Relaxed structures from a DFT study of Zn on Al's site in YAl3N4 (Cm)

They can include metastable forms and reference structures, such as a clean host or a free molecule. Learned potentials proposed many of the starting structures, and made any amorphous part.

A periodic cell (Al26N36Y9Zn, net moment 1 μB), relaxed in DD-RSH-CAM:
72
Lattice="0 -9.8123 0 9.1326 0 5.0285 -8.6343 -4.9061 5.0669" pbc="T T T"
Y 0.007 -9.814 0.018
N 0.138 -8.157 1.337
N 0.127 -4.908 1.325
N 0.138 -1.658 1.335
Al 1.86 -8.146 2.088
Al 1.834 -4.905 2.076
Al 1.859 -1.664 2.088
Al -1.381 -8.081 2.36
Al -1.345 -4.908 2.446
Al -1.38 -1.734 2.359
N -1.226 -9.814 3.205
N 4.713 -8.172 3.413
N -1.242 -6.542 3.441
N 4.704 -4.907 3.445
N -1.241 -3.274 3.441
N 4.714 -1.641 3.413
N 1.37 -8.039 3.917
N 1.253 -4.904 3.941
N 1.367 -1.767 3.917
N -4.525 -9.811 3.996
N -4.621 -6.53 3.977
N 7.202 -6.547 3.971
N -4.621 -3.28 3.978
N 7.202 -3.261 3.971
Al 6.314 -8.175 4.442
Al 0.397 -6.532 4.448
Al 0.398 -3.277 4.448
Al 6.315 -1.634 4.442
Al -5.478 -11.437 4.49
Zn 0.54 -9.809 4.541
Al -5.478 -8.185 4.491
Al -5.525 -4.905 4.486
Al 6.312 -4.905 4.472
Y -2.537 -9.811 5.026
Y 3.233 -8.175 5.043
Y 3.174 -4.908 5.025
Y 3.232 -1.639 5.043
Y -2.707 -13.08 5.072
Y -2.707 -6.548 5.072
N -2.567 -11.411 6.387
N 3.353 -9.814 6.398
N -2.568 -8.215 6.388
N 3.348 -6.528 6.38
N -2.564 -4.907 6.401
N 3.347 -3.288 6.379
N -5.812 -11.431 6.508
N -5.813 -8.191 6.509
N 5.994 -8.156 6.485
N 0.095 -6.545 6.535
N -5.832 -4.905 6.527
N 6.019 -4.905 6.509
N 0.095 -3.265 6.535
N 5.994 -1.655 6.485
N 0.078 -9.811 6.712
Al 5.053 -9.811 7.131
Al 5.038 -6.52 7.132
Al 5.037 -3.291 7.132
Al -0.868 -11.44 7.18
Al -0.868 -8.182 7.179
Al -0.86 -4.905 7.15
Al -4.048 -11.43 7.502
Al 1.882 -9.814 7.518
Al -4.049 -8.197 7.502
Al 1.89 -6.545 7.508
Al -4.05 -4.907 7.506
Al 1.89 -3.271 7.507
N 2.049 -11.449 8.5
N 2.049 -8.178 8.501
N 1.993 -4.907 8.5
N -1.42 -4.904 9.025
Y 0.525 -11.443 10.065
Y 0.525 -8.184 10.065

A periodic cell (Al26N36Y9Zn, charge +3, net moment 2 μB), relaxed in DD-RSH-CAM:
72
Lattice="0 -9.8123 0 9.1326 0 5.0285 -8.6343 -4.9061 5.0669" pbc="T T T"
Y 0.033 -3.152 0.018
Y -0.043 -9.793 0.097
N 0.164 -8.083 1.301
N 0.142 -4.811 1.29
N 0.337 -1.581 1.593
Al 2.139 -1.576 1.685
Al 1.909 -8.037 2.015
Al 1.835 -4.841 2.065
Al -1.43 -8.02 2.295
Al -1.345 -4.855 2.414
Al -1.361 -1.681 2.451
N -1.572 -9.73 3.11
N 4.694 -8.171 3.432
N -1.202 -6.478 3.393
N 4.72 -4.917 3.419
N -1.243 -3.259 3.502
N 4.588 -1.662 3.477
Zn 0.301 -9.552 3.695
N 1.419 -7.973 3.835
N -4.694 -9.811 3.925
N -4.635 -3.291 3.918
N -4.589 -6.505 3.959
N 1.283 -4.795 3.954
N 7.189 -3.224 4.002
N 7.161 -0.036 4.016
Al 0.42 -6.488 4.371
Al -5.512 -4.891 4.416
Al 6.312 -4.908 4.449
Al 6.287 -8.161 4.457
Al -5.433 -8.105 4.52
Al 6.218 -1.627 4.54
Al -5.47 -11.537 4.573
Al 0.224 -3.416 4.669
N 0.689 -11.224 4.901
Y -2.683 -9.876 5.015
Y -2.668 -6.583 5.012
Y 3.225 -4.905 5.026
Y 3.016 -11.413 5.07
Y 3.229 -8.191 5.077
Y -2.789 -3.399 5.058
N 0.105 -10.684 5.889
N -2.636 -11.536 6.342
N 3.61 -9.876 6.34
N 3.315 -3.243 6.347
N -2.551 -8.237 6.382
N 6.007 -8.064 6.403
N 3.326 -6.526 6.392
N -2.547 -5.02 6.437
N -5.791 -11.372 6.503
N -5.726 -8.157 6.484
N 6.011 -4.881 6.468
N -5.725 -4.819 6.466
N 6.094 -1.711 6.476
N 0.108 -6.571 6.572
N 0.055 -3.446 6.641
Al 5.344 -9.805 7.076
Al 5.042 -6.493 7.089
Al 5.04 -3.258 7.077
Al -1.026 -11.761 7.17
Al -0.885 -4.973 7.235
Al -1.085 -7.8 7.304
Al -4.059 -11.449 7.515
Al -4.023 -8.2 7.537
Al 1.892 -6.562 7.531
Al -4.005 -4.91 7.556
Al 1.91 -3.313 7.556
Al 2.726 -9.839 7.903
N 2.111 -11.48 8.518
N 2.087 -8.198 8.551
N 1.958 -4.943 8.562
N -1.422 -11.453 8.972
Y 0.532 -11.362 10.014

A periodic cell (Al26N36Y9Zn, charge +3), relaxed in HSE06:
72
Lattice="0 -9.8123 0 9.1326 0 5.0285 -8.6343 -4.9061 5.0669" pbc="T T T"
Y -0.04 -9.797 0.096
N 0.173 -8.077 1.295
N 0.148 -4.797 1.296
N 0.345 -1.595 1.575
Al 2.143 -1.574 1.67
Al 1.918 -8.037 2.005
Al 1.845 -4.833 2.066
Al -1.413 -8.027 2.307
Al -1.337 -4.835 2.423
Al -1.332 -1.663 2.464
N -1.496 -9.722 3.155
N 4.7 -8.174 3.423
N -1.194 -6.465 3.391
N 4.723 -4.923 3.414
N -1.211 -3.235 3.531
N 4.575 -1.668 3.482
Zn 0.334 -9.486 3.801
N 1.441 -7.934 3.832
N -4.706 -9.818 3.886
N -4.64 -3.288 3.9
N -4.584 -6.509 3.959
N 1.296 -4.786 3.961
N 7.188 -3.241 3.98
N 7.158 -0.051 4.019
Al 0.426 -6.47 4.383
Al -5.508 -4.894 4.411
Al 6.291 -8.177 4.464
Al -5.437 -8.11 4.503
Al 6.317 -4.916 4.452
Al 6.216 -1.642 4.534
Al -5.48 -11.539 4.558
Al 0.236 -3.434 4.727
Y 2.934 -11.423 4.992
N 0.585 -11.126 5.022
Y -2.707 -9.871 4.995
Y -2.66 -6.586 5.012
Y 3.239 -4.909 5.027
Y 3.24 -8.187 5.071
Y -8.606 -8.052 5.071
Y -2.791 -3.395 5.054
N 0.009 -10.6 5.99
N -2.609 -11.532 6.334
N 3.571 -9.921 6.291
N 3.302 -3.215 6.317
N -2.56 -8.244 6.37
N 6.005 -8.087 6.416
N 3.337 -6.529 6.398
N -2.546 -5.02 6.434
N -5.78 -11.364 6.488
N -5.719 -8.163 6.473
N 6.013 -4.872 6.47
N -5.717 -4.811 6.458
N 6.115 -1.706 6.484
N 0.111 -6.59 6.554
N 0.067 -3.478 6.668
Al 5.306 -9.823 7.042
Al 5.055 -6.495 7.095
Al 5.032 -3.242 7.061
Al -1.008 -11.789 7.198
Al -0.883 -5.005 7.241
Al -1.051 -7.873 7.265
Al -4.047 -11.45 7.507
Al -4.02 -8.204 7.531
Al 1.885 -6.568 7.519
Al 1.905 -3.324 7.547
Al -4.007 -4.914 7.551
Al 2.704 -9.851 7.874
N 2.088 -11.486 8.502
N 2.079 -8.208 8.528
N 1.96 -4.953 8.557
N -1.428 -11.469 8.996
Y 0.531 -11.353 10.023

A periodic cell (Al26N36Y9Zn, charge +3), relaxed in DD-RSH-CAM:
72
Lattice="0 -9.8123 0 9.1326 0 5.0285 -8.6343 -4.9061 5.0669" pbc="T T T"
Y -0.033 -9.785 0.087
N 0.171 -8.082 1.299
N 0.151 -4.805 1.296
N 0.335 -1.595 1.553
Al 2.134 -1.575 1.665
Al 1.915 -8.036 2.009
Al 1.844 -4.834 2.064
Al -1.416 -8.037 2.307
Al -1.327 -4.84 2.425
Al -1.333 -1.657 2.461
N -1.508 -9.723 3.161
N 4.707 -8.173 3.423
N -1.195 -6.471 3.39
N 4.722 -4.921 3.41
N -1.206 -3.234 3.531
N 4.581 -1.663 3.488
Zn 0.338 -9.489 3.808
N 1.451 -7.916 3.829
N -4.713 -9.817 3.891
N -4.637 -3.288 3.902
N -4.582 -6.511 3.959
N 1.296 -4.786 3.963
N 7.188 -3.243 3.981
N 7.163 -0.054 4.02
Al 0.427 -6.47 4.378
Al -5.505 -4.894 4.405
Al 6.314 -4.918 4.444
Al 6.294 -8.179 4.463
Al -5.441 -8.107 4.504
Al 6.22 -1.641 4.533
Al -5.485 -11.543 4.554
Al 0.24 -3.436 4.729
Y 2.935 -11.423 4.991
N 0.589 -11.126 5.038
Y -2.723 -9.863 4.999
Y -2.658 -6.572 5.012
Y 3.237 -4.912 5.026
Y 3.243 -8.187 5.066
Y -8.609 -8.072 5.065
Y -2.79 -3.386 5.052
N 0.017 -10.616 6.006
N -2.602 -11.524 6.334
N 3.562 -9.915 6.297
N 3.304 -3.218 6.317
N -2.567 -8.231 6.368
N 6.002 -8.095 6.415
N 3.339 -6.532 6.392
N -2.547 -5.007 6.432
N -5.778 -11.373 6.484
N -5.723 -8.156 6.474
N 6.016 -4.877 6.471
N -5.718 -4.821 6.459
N 6.107 -1.704 6.485
N 0.103 -6.588 6.564
N 0.061 -3.483 6.666
Al 5.292 -9.825 7.042
Al 5.051 -6.498 7.093
Al 5.031 -3.247 7.061
Al -1.005 -11.794 7.199
Al -0.89 -5.001 7.241
Al -1.063 -7.866 7.269
Al -4.039 -11.45 7.507
Al -4.019 -8.196 7.534
Al 1.893 -6.567 7.517
Al 1.909 -3.324 7.544
Al -4.003 -4.912 7.552
Al 2.711 -9.847 7.883
N 2.09 -11.484 8.502
N 2.083 -8.203 8.533
N 1.969 -4.952 8.553
N -1.427 -11.474 8.996
Y 0.529 -11.359 10.025

A periodic cell (Al26N36Y9Zn, charge +3), relaxed in r2SCAN:
72
Lattice="0 -9.8123 0 9.1326 0 5.0285 -8.6343 -4.9061 5.0669" pbc="T T T"
Y -0.041 -9.786 0.099
N 0.175 -8.065 1.297
N 0.147 -4.784 1.308
N 0.354 -1.592 1.583
Al 2.152 -1.573 1.662
Al 1.921 -8.036 1.998
Al 1.848 -4.821 2.066
Al -1.41 -8.03 2.315
Al -1.342 -4.831 2.426
Al -1.322 -1.662 2.466
N -1.474 -9.723 3.151
N 4.704 -8.173 3.421
N -1.189 -6.463 3.386
N 4.73 -4.927 3.413
N -1.205 -3.228 3.538
N 4.58 -1.673 3.48
Zn 0.365 -9.51 3.806
N 1.438 -7.927 3.821
N -4.707 -9.824 3.871
N -4.655 -3.282 3.893
N -4.592 -6.509 3.956
N 1.293 -4.783 3.962
N 7.189 -3.247 3.969
N 7.155 -0.049 4.019
Al 0.426 -6.468 4.389
Al -5.51 -4.894 4.412
Al 6.292 -8.176 4.472
Al -5.432 -8.117 4.496
Al 6.322 -4.917 4.453
Al 6.224 -1.646 4.532
Al -5.484 -11.532 4.557
Al 0.236 -3.43 4.739
Y 2.91 -11.424 4.977
Y -2.696 -9.868 4.993
Y -2.661 -6.587 5.012
Y 3.239 -4.899 5.029
Y -2.808 -3.406 5.049
N 0.555 -11.101 5.057
Y 3.232 -8.196 5.066
Y -8.605 -8.055 5.065
N -0.021 -10.582 6.045
N -2.609 -11.541 6.338
N 3.569 -9.934 6.286
N 3.301 -3.206 6.322
N -2.562 -8.246 6.373
N 6.003 -8.089 6.419
N 3.34 -6.529 6.399
N -2.548 -5.019 6.441
N -5.781 -11.358 6.488
N -5.71 -8.163 6.465
N 0.113 -6.589 6.544
N 6.012 -4.873 6.468
N -5.713 -4.805 6.455
N 6.123 -1.703 6.486
N 0.068 -3.48 6.674
Al 5.305 -9.825 7.036
Al 5.056 -6.496 7.098
Al 5.037 -3.237 7.062
Al -1.011 -11.798 7.205
Al -1.03 -7.906 7.247
Al -0.885 -5.009 7.242
Al -4.052 -11.448 7.508
Al -4.02 -8.211 7.529
Al 1.882 -6.571 7.512
Al 1.895 -3.328 7.546
Al -4.012 -4.914 7.553
Al 2.697 -9.858 7.868
N 2.087 -11.491 8.495
N 2.083 -8.212 8.515
N 1.961 -4.96 8.552
N -1.435 -11.473 8.997
Y 0.53 -11.334 10.02
